Relaxed crystal structures

CsAgZrTe3 (Cmc21), relaxed in r2SCAN+rVV10:
{"group": "Cmc2_1", "cell": {"a": 4.221, "b": 16.668, "c": 11.404}, "sites": [["Cs", "4a", 0, 0.7524, 0.25], ["Ag", "4a", 0, 0.456, 0.2482], ["Zr", "4a", 0, 0.004, 0.0307], ["Te", "4a", 0, 0.0637, 0.2606], ["Te", "4a", 0, 0.38, 0.0378], ["Te", "4a", 0, 0.3808, 0.4642]]}
